Relaxed structures: Fm-3m Ni(111) on R-3c Ga2O3(0001)

4 cells of Ni(111) on 1 of Ga2O3(0001), with [1-10] along [1-210]; the film is strained by +1.6% and +1.6% in the plane and −1.8% along its normal. The learned potential PET-MAD placed the film on the substrate, for up to three pairs of terminations. DFT then relaxed up to 6 Å on each side of the interface, with the rest of the substrate held and the rest of the film rigid, and the same atoms of each slab alone.

The strained slab of Fm-3m Ni(111) alone (Ni24), relaxed in r2SCAN+rVV10:
24
Lattice="4.9855 0 0 -2.4927 4.3175 0 0 0 23.04" pbc="T T F"
Ni 2.466 0.015 6.575
Ni 4.959 0.015 6.575
Ni 1.22 2.174 6.575
Ni 3.713 2.174 6.575
Ni -0.027 1.454 8.532
Ni 2.466 1.454 8.532
Ni -1.273 3.613 8.532
Ni 1.22 3.613 8.532
Ni 1.226 0.731 10.511
Ni 3.719 0.731 10.511
Ni -0.02 2.89 10.511
Ni 2.473 2.89 10.511
Ni 2.472 0.012 12.503
Ni 4.964 0.012 12.503
Ni 1.225 2.171 12.503
Ni 3.718 2.171 12.503
Ni -0.021 1.451 14.471
Ni 2.472 1.451 14.471
Ni -1.268 3.61 14.471
Ni 1.225 3.61 14.471
Ni 1.225 0.732 16.438
Ni 3.718 0.732 16.438
Ni -0.021 2.89 16.438
Ni 2.472 2.89 16.438
